Relaxed surfaces of HfNbGaC (P63mc)

Miller indices refer to the conventional cell with roughly a = 3.2 Å, c = 13.7 Å. A slab's termination, or an adsorbate's site, needn't be the most stable one. Unless it was free, the lattice is the bulk crystal's, which may come from another functional.

A (10-10) slab (8 C, 8 Ga, 8 Hf and 8 Nb atoms), relaxed in r2SCAN:
32
Lattice="3.1891 0 0 0 13.8238 0 0 0 26.9679" pbc="T T F"
Ga 1.595 10.434 7.769
Hf 0 8.14 8.495
Nb 0 12.559 8.665
C 1.595 0.064 9.228
C 1.595 6.835 9.307
Hf 0 1.283 10.194
Nb 0 5.755 10.347
Ga 0 10.403 10.307
Ga 1.595 3.574 11.157
Hf 1.595 8.208 11.212
Nb 1.595 12.607 11.198
C 0 0.054 12.057
C 0 6.936 12.146
Hf 1.595 1.303 12.993
Ga 1.595 10.462 13.026
Nb 1.595 5.721 13.08
Ga 0 3.55 13.942
Nb 0 12.632 13.888
Hf 0 8.215 13.975
C 1.595 0.024 14.822
C 1.595 6.966 14.911
Hf 0 1.296 15.756
Nb 0 5.695 15.77
Ga 0 10.486 15.811
Nb 1.595 12.667 16.621
Ga 1.595 3.491 16.661
Hf 1.595 8.195 16.774
C 0 6.976 17.74
C 0 13.746 17.661
Nb 1.595 5.647 18.303
Hf 1.595 1.228 18.473
Ga 0 3.522 19.198

A (10-10) slab with Ga6 beyond the crystal's formula (6 C, 12 Ga, 6 Hf and 6 Nb atoms), relaxed in r2SCAN:
30
Lattice="3.1891 0 0 0 13.8238 0 0 0 29.7297" pbc="T T F"
Ga 1.595 11.471 8.7
Ga 0 1.232 10.426
Ga 0 10.543 10.689
Hf 1.595 8.23 11.167
Nb 1.595 12.83 11.296
Ga 0 3.643 11.558
C 0 6.928 11.911
C 0 0.117 12.253
Nb 1.595 5.726 12.859
Ga 1.595 10.603 13.018
Hf 1.595 1.435 13.09
Hf 0 8.283 13.799
Nb 0 12.748 14.071
Ga 0 3.616 14.157
C 1.595 7.016 14.761
C 1.595 0.104 14.969
Ga 0 10.528 15.573
Nb 0 5.836 15.659
Hf 0 1.371 15.93
Hf 1.595 8.347 16.64
Ga 1.595 3.692 16.712
Nb 1.595 12.638 16.871
C 0 7.029 17.477
C 0 0.016 17.819
Ga 0 10.555 18.172
Nb 1.595 5.918 18.433
Hf 1.595 1.318 18.563
Ga 0 3.631 19.04
Ga 0 8.144 19.303
Ga 1.595 4.559 21.03

A (10-10) slab with Ga4Hf2Nb2 beyond the crystal's formula (6 C, 10 Ga, 8 Hf and 8 Nb atoms), relaxed in r2SCAN:
32
Lattice="3.1891 0 0 0 13.8238 0 0 0 27.8885" pbc="T T F"
Ga 1.595 3.531 8.045
Hf 0 1.402 9.324
Nb 0 5.46 9.442
Ga 0 10.473 9.633
Hf 1.595 8.072 10.101
Nb 1.595 12.714 10.324
Ga 1.595 3.511 10.6
C 0 6.866 11.107
C 0 0.085 11.174
Ga 1.595 10.473 12.031
Nb 1.595 5.718 12.131
Hf 1.595 1.282 12.163
Hf 0 8.215 12.908
Nb 0 12.643 13.031
Ga 0 3.549 13.106
C 1.595 6.958 13.906
C 1.595 0.046 13.983
Ga 0 10.461 14.783
Nb 0 5.732 14.858
Hf 0 1.303 14.981
Hf 1.595 8.193 15.725
Nb 1.595 12.63 15.758
Ga 1.595 3.561 15.857
C 0 6.997 16.714
C 0 13.778 16.782
Ga 1.595 10.423 17.288
Nb 1.595 5.802 17.565
Hf 1.595 1.161 17.787
Ga 0 3.561 18.256
Nb 0 12.372 18.446
Hf 0 8.314 18.564
Ga 1.595 10.443 19.843

A (10-10) slab with Ga2 beyond the crystal's formula (8 C, 10 Ga, 8 Hf and 8 Nb atoms), relaxed in r2SCAN:
34
Lattice="3.1891 0 0 0 13.8238 0 0 0 26.9679" pbc="T T F"
Ga 1.595 10.429 7.574
Hf 0 8.266 8.476
Nb 0 12.411 8.643
Ga 0 3.633 8.69
C 1.595 13.706 9.221
C 1.595 7.001 9.316
Hf 0 1.172 10.091
Nb 0 5.836 10.262
Ga 0 10.396 10.368
Ga 1.595 3.572 11.099
Nb 1.595 12.571 11.235
Hf 1.595 8.238 11.258
C 0 0.019 12.055
C 0 6.958 12.163
Hf 1.595 1.299 12.934
Nb 1.595 5.723 13.022
Ga 1.595 10.461 13.054
Ga 0 3.549 13.914
Nb 0 12.635 13.946
Hf 0 8.211 14.034
C 1.595 0.046 14.805
C 1.595 6.93 14.913
Hf 0 1.326 15.71
Nb 0 5.659 15.733
Ga 0 10.484 15.869
Ga 1.595 3.484 16.599
Nb 1.595 12.748 16.706
Hf 1.595 8.084 16.877
C 0 0.089 17.652
C 0 6.794 17.746
Nb 1.595 5.499 18.325
Ga 1.595 10.545 18.278
Hf 1.595 1.354 18.492
Ga 0 3.517 19.394

A (10-10) slab with Ga6Hf4Nb2 beyond the crystal's formula (12 C, 18 Ga, 16 Hf and 14 Nb atoms), relaxed in r2SCAN:
60
Lattice="6.3781 0 0 0 13.8238 0 0 0 27.8885" pbc="T T F"
Hf 0 1.092 9.328
Hf 3.189 1.234 9.395
Ga 0 5.642 9.404
Nb 3.189 5.375 9.608
Ga 0 10.357 9.672
Ga 3.189 10.377 9.67
Hf 1.602 7.973 10.144
Hf 4.776 7.973 10.144
Ga 1.479 3.416 10.205
Ga 4.899 3.416 10.205
Nb 1.596 12.619 10.314
Nb 4.782 12.619 10.314
C 3.189 0.004 11.197
C 3.189 6.813 11.177
C 0 6.859 11.221
C 0 13.809 11.208
Hf 1.584 1.251 12.125
Hf 4.794 1.251 12.125
Nb 1.567 5.633 12.099
Nb 4.811 5.633 12.099
Ga 1.609 10.386 12.082
Ga 4.77 10.386 12.082
Ga 0 3.492 13.032
Ga 3.189 3.499 13.001
Hf 3.189 8.114 12.95
Hf 0 8.173 12.99
Nb 0 12.562 13.017
Nb 3.189 12.593 12.99
C 1.592 6.876 13.931
C 4.786 6.876 13.931
C 1.597 13.788 13.958
C 4.781 13.788 13.958
Hf 0 1.202 14.938
Hf 3.189 1.261 14.898
Nb 0 5.681 14.898
Nb 3.189 5.65 14.871
Ga 0 10.411 14.888
Ga 3.189 10.404 14.856
Ga 1.58 3.474 15.806
Ga 4.798 3.474 15.806
Hf 1.605 8.162 15.764
Hf 4.773 8.162 15.764
Nb 1.622 12.545 15.789
Nb 4.756 12.545 15.789
C 0 6.916 16.691
C 3.189 6.898 16.68
C 0 13.724 16.711
C 3.189 13.771 16.668
Nb 1.593 5.707 17.574
Nb 4.785 5.707 17.574
Hf 1.587 1.061 17.744
Hf 4.791 1.061 17.744
Ga 1.71 10.328 17.684
Ga 4.668 10.328 17.684
Ga 3.189 3.445 18.217
Ga 0 3.465 18.218
Nb 0 12.287 18.28
Hf 0 8.146 18.493
Ga 3.189 12.554 18.484
Hf 3.189 8.004 18.561

A (10-10) slab with Ga4Hf2 beyond the crystal's formula (16 C, 20 Ga, 18 Hf and 16 Nb atoms), relaxed in r2SCAN:
70
Lattice="3.1891 0 0 0 27.6476 0 0 0 26.9679" pbc="T T F"
Hf 1.595 15.107 7.624
Ga 1.595 10.588 7.657
Ga 1.595 24.119 7.658
Hf 0 8.329 8.342
Nb 0 12.739 8.502
Ga 0 3.597 8.603
Ga 0 17.381 8.627
Hf 0 21.944 8.557
Nb 0 26.152 8.648
C 1.595 7.039 9.145
C 1.595 27.467 9.185
C 1.595 13.886 9.435
C 1.595 20.683 9.4
Hf 0 1.13 10.023
Nb 0 5.877 10.093
Ga 0 10.546 10.199
Hf 0 15.117 10.372
Nb 0 19.553 10.37
Ga 0 24.147 10.4
Ga 1.595 3.581 10.979
Hf 1.595 8.317 11.075
Nb 1.595 12.639 11.242
Nb 1.595 26.358 11.223
Ga 1.595 17.374 11.262
Hf 1.595 21.993 11.328
C 0 0.013 12.006
C 0 7.008 11.979
C 0 13.837 12.197
C 0 20.711 12.244
Nb 1.595 5.763 12.845
Hf 1.595 1.315 12.855
Ga 1.595 10.477 13.016
Hf 1.595 15.092 13.134
Ga 1.595 24.269 13.09
Nb 1.595 19.496 13.156
Ga 0 3.594 13.732
Hf 0 8.233 13.851
Nb 0 26.505 13.916
Nb 0 12.579 14.013
Ga 0 17.326 14.092
Hf 0 21.999 14.097
C 1.595 6.925 14.716
C 1.595 0.119 14.756
C 1.595 13.77 14.954
C 1.595 20.741 15.015
Nb 0 5.694 15.619
Hf 0 1.421 15.655
Ga 0 24.346 15.844
Ga 0 10.43 15.855
Hf 0 15.053 15.881
Nb 0 19.469 15.861
Ga 1.595 3.6 16.603
Hf 1.595 8.133 16.598
Nb 1.595 26.64 16.651
Nb 1.595 12.6 16.817
Ga 1.595 17.252 16.75
Hf 1.595 21.935 16.943
C 0 6.864 17.479
C 0 0.152 17.593
C 0 13.727 17.795
C 0 20.66 17.84
Ga 1.595 24.449 18.239
Hf 1.595 1.406 18.432
Nb 1.595 5.694 18.379
Ga 1.595 10.325 18.437
Nb 1.595 19.36 18.423
Hf 1.595 15.013 18.611
Ga 0 3.591 19.257
Hf 0 8.025 19.335
Ga 0 17.275 19.354
